Relaxed structures from a DFT study of Pd on Se's site in free-standing monolayer 2H-WSe2

They can include metastable forms and reference structures, such as a clean host or a free molecule. Learned potentials proposed many of the starting structures, and made any amorphous part.

A slab (PdSe71W36, charge -1, net moment 1 μB), relaxed in HSE06:
108
Lattice="19.7233 0 0 -9.8616 17.0809 0 0 0 19" pbc="T T F"
Se -0.021 1.889 7.73
Se -1.661 4.78 7.735
Se -8.197 16.103 7.738
Se 3.277 1.902 7.771
Se 6.568 1.9 7.812
Se 9.858 1.901 7.821
Se 13.145 1.903 7.805
Se 16.425 1.907 7.757
Se 1.642 4.729 7.774
Se 4.923 4.74 7.816
Se 8.211 4.743 7.825
Se 11.498 4.746 7.82
Se 14.784 4.752 7.8
Se -3.293 7.604 7.8
Se 0.002 7.602 7.795
Se 3.286 7.584 7.813
Se 6.569 7.587 7.826
Se 9.856 7.59 7.827
Se 13.144 7.595 7.816
Se -4.93 10.439 7.813
Se -1.641 10.445 7.807
Se 1.649 10.441 7.812
Se 4.932 10.434 7.823
Se 8.216 10.434 7.822
Se 11.505 10.435 7.817
Se -6.567 13.275 7.801
Se -3.28 13.284 7.807
Se 0.006 13.288 7.813
Se 3.291 13.285 7.814
Se 6.579 13.282 7.808
Se 9.863 13.278 7.803
Se -4.919 16.127 7.794
Se -1.638 16.133 7.811
Se 1.646 16.134 7.812
Se 4.935 16.134 7.799
Se 8.226 16.124 7.764
W 16.457 0.015 9.432
W 1.593 2.808 9.41
W 14.802 2.849 9.449
W -1.634 2.898 9.369
W -3.278 5.699 9.447
W -0.015 5.682 9.431
W -8.208 14.242 9.45
W -9.802 17.075 9.377
W -6.588 17.073 9.431
W 6.574 -0.002 9.466
W 9.864 0 9.476
W 13.157 0.004 9.465
W 4.909 2.837 9.465
W 8.209 2.844 9.481
W 11.508 2.846 9.478
W 3.268 5.678 9.466
W 6.563 5.687 9.484
W 9.856 5.691 9.486
W 13.148 5.697 9.473
W -4.93 8.542 9.473
W -1.645 8.543 9.461
W 1.642 8.539 9.467
W 4.923 8.534 9.483
W 8.213 8.539 9.487
W 11.504 8.541 9.482
W -6.573 11.388 9.474
W -3.284 11.389 9.471
W 0.003 11.388 9.472
W 3.288 11.389 9.477
W 6.576 11.392 9.48
W 9.864 11.388 9.475
W -4.928 14.232 9.461
W -1.641 14.235 9.471
W 1.649 14.237 9.474
W 4.938 14.24 9.467
W 8.226 14.245 9.453
Se 3.209 1.877 11.097
Se 6.55 1.892 11.132
Se 9.862 1.896 11.138
Se 13.173 1.901 11.126
Se 16.515 1.919 11.076
Se -1.618 4.711 11.102
Se 1.587 4.68 11.094
Se 4.904 4.729 11.132
Se 8.208 4.739 11.144
Se 11.51 4.743 11.139
Se 14.809 4.742 11.115
Se -3.279 7.581 11.123
Se -0.004 7.571 11.11
Se 3.269 7.572 11.133
Se 6.565 7.586 11.145
Se 9.86 7.591 11.145
Se 13.154 7.591 11.137
Se -4.927 10.44 11.133
Se -1.641 10.434 11.129
Se 1.643 10.434 11.133
Se 4.93 10.439 11.139
Se 8.219 10.445 11.141
Se 11.507 10.444 11.138
Se -6.578 13.298 11.124
Se -3.288 13.289 11.129
Se 0.004 13.287 11.132
Se 3.297 13.293 11.133
Se 6.589 13.307 11.129
Se 9.868 13.304 11.118
Se -4.948 16.138 11.11
Se -1.647 16.133 11.133
Se 1.655 16.137 11.133
Se -8.227 16.173 11.107
Se 4.962 16.151 11.111
Se 8.276 16.197 11.075
Pd -0.021 1.886 11.27

A slab (PdSe71W36, charge -2), relaxed in HSE06:
108
Lattice="19.7233 0 0 -9.8616 17.0809 0 0 0 19" pbc="T T F"
Se -1.672 4.81 7.733
Se -8.171 16.077 7.732
Se -0.041 1.878 7.751
Se 3.266 1.888 7.793
Se 6.56 1.895 7.831
Se 9.855 1.902 7.839
Se 13.146 1.907 7.821
Se 16.431 1.916 7.782
Se 1.624 4.72 7.799
Se 4.908 4.731 7.839
Se 8.201 4.74 7.847
Se 11.493 4.747 7.84
Se 14.778 4.758 7.814
Se -3.296 7.615 7.814
Se 0 7.614 7.8
Se 3.278 7.577 7.832
Se 6.562 7.58 7.849
Se 9.85 7.587 7.847
Se 13.141 7.597 7.833
Se -4.929 10.44 7.828
Se 1.652 10.445 7.826
Se 4.933 10.431 7.84
Se 8.214 10.43 7.842
Se 11.505 10.432 7.834
Se -1.637 10.451 7.82
Se -6.558 13.267 7.815
Se -3.271 13.282 7.819
Se 0.012 13.29 7.827
Se 3.297 13.287 7.83
Se 6.584 13.283 7.823
Se 9.867 13.273 7.818
Se -4.906 16.117 7.799
Se -1.631 16.133 7.825
Se 1.651 16.138 7.828
Se 4.94 16.137 7.809
Se 8.238 16.131 7.79
W 16.452 0.017 9.447
W 1.566 2.783 9.44
W -1.631 2.957 9.375
W -0.042 5.706 9.443
W -9.74 17.05 9.382
W -6.576 17.038 9.443
W 9.866 0 9.492
W 13.164 0.004 9.48
W 4.898 2.827 9.485
W 8.204 2.839 9.5
W 11.506 2.847 9.495
W 14.801 2.857 9.462
W -3.277 5.714 9.459
W 3.255 5.672 9.485
W 6.55 5.679 9.505
W 9.85 5.688 9.506
W 13.144 5.701 9.489
W -4.931 8.548 9.49
W 1.635 8.544 9.482
W 4.916 8.532 9.501
W 8.207 8.535 9.506
W 11.501 8.54 9.5
W -1.642 8.552 9.473
W -6.568 11.384 9.49
W -3.281 11.39 9.485
W 0.007 11.392 9.485
W 3.29 11.39 9.493
W 6.575 11.391 9.497
W 9.866 11.385 9.491
W -8.192 14.237 9.462
W -4.917 14.227 9.473
W -1.634 14.236 9.485
W 1.655 14.24 9.488
W 4.942 14.246 9.481
W 8.233 14.243 9.466
W -3.284 17.07 9.481
Se 3.198 1.851 11.117
Se 6.543 1.883 11.148
Se 13.177 1.902 11.141
Se 16.53 1.937 11.074
Se -1.621 4.734 11.134
Se 1.56 4.676 11.109
Se 14.811 4.749 11.125
Se -3.277 7.591 11.138
Se -0.009 7.581 11.127
Se 3.258 7.569 11.149
Se -1.638 10.439 11.143
Se 1.644 10.438 11.149
Se -6.567 13.294 11.139
Se -3.281 13.287 11.143
Se 0.009 13.289 11.146
Se 3.303 13.296 11.147
Se 6.593 13.312 11.143
Se 9.876 13.304 11.128
Se -4.938 16.127 11.128
Se -1.641 16.131 11.148
Se 1.661 16.14 11.146
Se -8.204 16.159 11.141
Se 4.967 16.154 11.128
Se 8.301 16.207 11.071
Se 9.861 1.895 11.155
Se 4.886 4.718 11.152
Se 8.2 4.734 11.163
Se 11.508 4.743 11.156
Se 6.556 7.581 11.163
Se 9.856 7.589 11.163
Se 13.153 7.593 11.154
Se -4.924 10.442 11.15
Se 4.929 10.439 11.156
Se 8.218 10.444 11.157
Se 11.508 10.444 11.155
Pd -0.051 1.869 11.268

A slab (PdSe71W36), relaxed in rev-vdW-DF2:
108
Lattice="19.8263 0 0 -9.9132 17.1701 0 0 0 19" pbc="T T F"
Se 0 1.908 7.713
Se 3.307 1.918 7.752
Se 6.61 1.912 7.802
Se 9.913 1.91 7.813
Se 13.216 1.912 7.802
Se 16.519 1.918 7.753
Se -1.663 4.766 7.752
Se 1.662 4.767 7.752
Se 4.959 4.771 7.8
Se 8.262 4.771 7.814
Se 11.564 4.77 7.814
Se 14.867 4.771 7.801
Se -3.309 7.63 7.802
Se 0 7.632 7.793
Se 3.308 7.63 7.801
Se 6.61 7.632 7.814
Se 9.913 7.631 7.818
Se 13.216 7.632 7.814
Se -4.959 10.491 7.813
Se -1.654 10.493 7.806
Se 1.654 10.493 7.806
Se 4.959 10.492 7.813
Se 8.261 10.492 7.814
Se 11.565 10.492 7.814
Se -6.612 13.351 7.802
Se -3.305 13.353 7.806
Se 0 13.355 7.808
Se 3.305 13.353 7.805
Se 6.611 13.352 7.802
Se 9.913 13.352 7.8
Se -8.269 16.209 7.753
Se -4.956 16.215 7.793
Se -1.651 16.217 7.806
Se 1.651 16.217 7.806
Se 4.955 16.216 7.793
Se 8.269 16.209 7.752
W 0 0.031 9.405
W 3.28 0.014 9.446
W 16.546 0.014 9.446
W -1.626 2.846 9.405
W 1.626 2.846 9.404
W 0 5.695 9.446
W 6.603 0.004 9.48
W 9.913 0 9.489
W 13.223 0.004 9.48
W 4.941 2.858 9.472
W 8.256 2.861 9.492
W 11.57 2.861 9.492
W 14.885 2.857 9.472
W -3.294 5.712 9.472
W 3.293 5.712 9.472
W 6.605 5.722 9.491
W 9.913 5.722 9.497
W 13.22 5.722 9.491
W -4.954 8.581 9.492
W -1.653 8.578 9.48
W 1.653 8.578 9.48
W 4.953 8.581 9.492
W 8.26 8.586 9.497
W 11.566 8.586 9.497
W -3.304 11.446 9.489
W 0 11.444 9.487
W 3.304 11.447 9.489
W -6.611 11.451 9.492
W 6.611 11.452 9.492
W 9.913 11.45 9.491
W -8.265 14.323 9.472
W -4.963 14.311 9.48
W -1.655 14.31 9.487
W 1.655 14.31 9.487
W 4.962 14.311 9.48
W 8.265 14.324 9.472
Se 3.234 1.907 11.125
Se 16.592 1.906 11.126
Se -1.616 4.709 11.126
Se 1.616 4.709 11.125
Se 0 7.601 11.145
Se -4.983 16.231 11.145
Se 4.983 16.231 11.145
Se -8.295 16.278 11.125
Se 8.295 16.278 11.125
Se 6.587 1.908 11.163
Se 9.913 1.907 11.171
Se 13.238 1.908 11.163
Se 4.941 4.761 11.159
Se 8.255 4.767 11.175
Se 11.57 4.767 11.175
Se 14.885 4.761 11.159
Se -3.294 7.613 11.163
Se 3.294 7.613 11.163
Se 6.603 7.628 11.175
Se 9.913 7.631 11.178
Se 13.222 7.628 11.175
Se -4.956 10.493 11.171
Se -1.651 10.485 11.166
Se 1.651 10.485 11.166
Se 4.956 10.493 11.171
Se 8.261 10.499 11.175
Se 11.565 10.499 11.175
Se -6.619 13.373 11.163
Se -3.311 13.359 11.166
Se 0 13.355 11.166
Se 3.311 13.36 11.166
Se 6.619 13.373 11.163
Se 9.913 13.372 11.159
Se -1.66 16.219 11.166
Se 1.66 16.219 11.166
Pd 0.001 1.908 11.287

A slab (PdSe71W36, charge -1, net moment 1 μB), relaxed in rev-vdW-DF2:
108
Lattice="19.8263 0 0 -9.9132 17.1701 0 0 0 19" pbc="T T F"
Se -0.017 1.897 7.74
Se -1.667 4.802 7.738
Se -8.242 16.187 7.739
Se 3.295 1.911 7.771
Se 6.602 1.908 7.813
Se 9.91 1.91 7.821
Se 13.216 1.913 7.807
Se 16.518 1.919 7.761
Se 1.65 4.76 7.77
Se 4.947 4.764 7.816
Se 8.253 4.767 7.825
Se 11.56 4.77 7.821
Se 14.864 4.775 7.802
Se -3.309 7.643 7.801
Se 0.001 7.643 7.795
Se 3.301 7.626 7.813
Se 6.603 7.626 7.826
Se 9.908 7.628 7.826
Se 13.214 7.633 7.816
Se -4.956 10.493 7.813
Se -1.649 10.5 7.807
Se 1.656 10.497 7.811
Se 4.957 10.489 7.821
Se 8.258 10.487 7.821
Se 11.565 10.488 7.817
Se -6.602 13.344 7.801
Se 9.915 13.346 7.802
Se -3.297 13.354 7.807
Se 0.005 13.358 7.814
Se 3.308 13.355 7.812
Se 6.612 13.35 7.807
Se -4.947 16.212 7.795
Se -1.647 16.218 7.811
Se 1.654 16.219 7.812
Se 4.962 16.219 7.8
Se 8.269 16.206 7.761
W 1.607 2.837 9.434
W -1.639 2.915 9.4
W -9.863 17.154 9.4
W 9.915 -0.001 9.496
W 13.226 0.003 9.486
W 16.547 0.013 9.454
W 4.933 2.85 9.485
W 8.252 2.857 9.501
W 11.569 2.861 9.498
W 14.884 2.862 9.472
W -3.291 5.729 9.468
W -0.016 5.714 9.454
W 3.282 5.71 9.485
W 6.596 5.716 9.503
W 9.908 5.719 9.505
W 13.219 5.725 9.493
W -4.955 8.586 9.493
W -1.652 8.589 9.482
W 1.648 8.586 9.487
W 4.948 8.58 9.502
W 8.255 8.582 9.505
W 11.565 8.585 9.501
W -6.607 11.447 9.494
W -3.301 11.449 9.491
W 0.003 11.448 9.491
W 3.304 11.449 9.496
W 9.915 11.446 9.493
W 6.609 11.45 9.499
W -8.25 14.317 9.469
W -4.954 14.307 9.482
W -1.65 14.311 9.491
W 1.659 14.312 9.493
W 4.963 14.314 9.486
W 8.268 14.319 9.472
W -6.626 17.161 9.454
W -3.306 17.166 9.487
Se 3.227 1.889 11.14
Se 16.603 1.925 11.119
Se -1.624 4.739 11.148
Se 1.596 4.713 11.14
Se -8.274 16.256 11.148
Se 8.317 16.277 11.121
Se 6.584 1.901 11.172
Se 9.914 1.906 11.178
Se 13.243 1.909 11.167
Se 4.928 4.753 11.17
Se 8.25 4.763 11.183
Se 11.571 4.767 11.179
Se 14.889 4.767 11.155
Se -3.295 7.622 11.164
Se -0.004 7.613 11.151
Se 3.285 7.613 11.172
Se 6.598 7.625 11.183
Se 9.911 7.63 11.183
Se 13.223 7.63 11.177
Se -4.953 10.495 11.173
Se -1.65 10.49 11.169
Se 1.651 10.49 11.174
Se 4.955 10.494 11.178
Se 8.262 10.498 11.179
Se 11.567 10.498 11.177
Se -6.612 13.367 11.164
Se -3.306 13.358 11.169
Se 0.004 13.357 11.171
Se 3.314 13.362 11.173
Se 6.622 13.375 11.168
Se 9.92 13.372 11.155
Se -4.975 16.222 11.151
Se -1.655 16.217 11.173
Se 1.664 16.221 11.172
Se 4.988 16.234 11.151
Pd -0.028 1.895 11.262

A slab (PdSe71W36, charge -2, net moment 2 μB), relaxed in rev-vdW-DF2:
108
Lattice="19.8263 0 0 -9.9132 17.1701 0 0 0 19" pbc="T T F"
Se 0 1.907 7.784
Se 3.321 1.905 7.769
Se 6.612 1.907 7.825
Se 9.914 1.908 7.833
Se 13.215 1.907 7.826
Se 16.507 1.905 7.771
Se -1.658 4.785 7.77
Se 1.658 4.784 7.77
Se 4.956 4.769 7.825
Se 8.261 4.769 7.837
Se 11.566 4.769 7.838
Se 14.87 4.769 7.825
Se -3.306 7.634 7.826
Se 0 7.638 7.813
Se 3.305 7.634 7.825
Se 6.608 7.631 7.838
Se 9.913 7.631 7.844
Se 13.218 7.631 7.838
Se -4.957 10.492 7.833
Se -1.654 10.497 7.825
Se 1.654 10.497 7.825
Se 4.957 10.492 7.833
Se 8.261 10.493 7.838
Se 11.565 10.493 7.838
Se -6.607 13.352 7.826
Se -3.301 13.351 7.825
Se 0 13.354 7.832
Se 3.301 13.351 7.825
Se 6.607 13.351 7.826
Se 9.913 13.354 7.825
Se -8.252 16.204 7.771
Se -4.95 16.212 7.812
Se -1.648 16.215 7.825
Se 1.648 16.215 7.825
Se 4.95 16.212 7.813
Se 8.25 16.203 7.769
W 1.677 2.875 9.428
W 18.151 2.877 9.429
W 9.911 17.141 9.429
W 3.295 0.006 9.472
W 16.532 0.004 9.473
W 4.941 2.848 9.49
W 14.886 2.848 9.491
W 8.262 2.859 9.513
W 11.564 2.859 9.514
W -3.285 5.716 9.491
W -0.001 5.712 9.472
W 3.284 5.716 9.491
W 6.603 5.72 9.511
W 9.913 5.718 9.52
W 13.224 5.72 9.511
W -4.955 8.587 9.514
W -1.646 8.59 9.5
W 1.646 8.59 9.5
W 4.955 8.587 9.513
W 8.257 8.587 9.52
W 11.57 8.587 9.52
W -6.606 11.447 9.514
W -3.303 11.447 9.51
W 0 11.441 9.507
W 3.303 11.447 9.51
W 6.606 11.446 9.513
W 9.913 11.453 9.511
W -8.257 14.329 9.491
W -4.949 14.311 9.5
W -1.657 14.311 9.507
W 1.657 14.311 9.507
W 4.949 14.311 9.5
W 8.257 14.329 9.491
W -3.303 17.162 9.5
W 0 17.168 9.51
W 3.304 17.162 9.5
Pd 0 1.907 11.231
Se 3.246 1.901 11.158
Se 6.591 1.902 11.18
Se 9.913 1.903 11.193
Se 13.236 1.902 11.18
Se 16.582 1.901 11.158
Se -1.618 4.722 11.159
Se 1.617 4.721 11.158
Se 4.934 4.756 11.17
Se 8.253 4.765 11.194
Se 11.573 4.765 11.194
Se 14.893 4.756 11.171
Se -3.29 7.618 11.18
Se 0 7.611 11.167
Se 3.29 7.618 11.18
Se 6.601 7.626 11.194
Se 9.913 7.631 11.196
Se 13.225 7.626 11.194
Se -4.953 10.495 11.193
Se -1.651 10.489 11.188
Se 1.651 10.489 11.188
Se 4.953 10.494 11.193
Se 8.261 10.501 11.194
Se 11.565 10.501 11.194
Se -6.613 13.373 11.18
Se -3.307 13.357 11.188
Se 0 13.354 11.182
Se 3.307 13.357 11.188
Se 6.613 13.373 11.18
Se 9.913 13.381 11.171
Se -4.974 16.226 11.167
Se -1.656 16.217 11.188
Se 1.656 16.217 11.188
Se 4.974 16.226 11.167
Se -8.285 16.271 11.158
Se 8.284 16.269 11.159
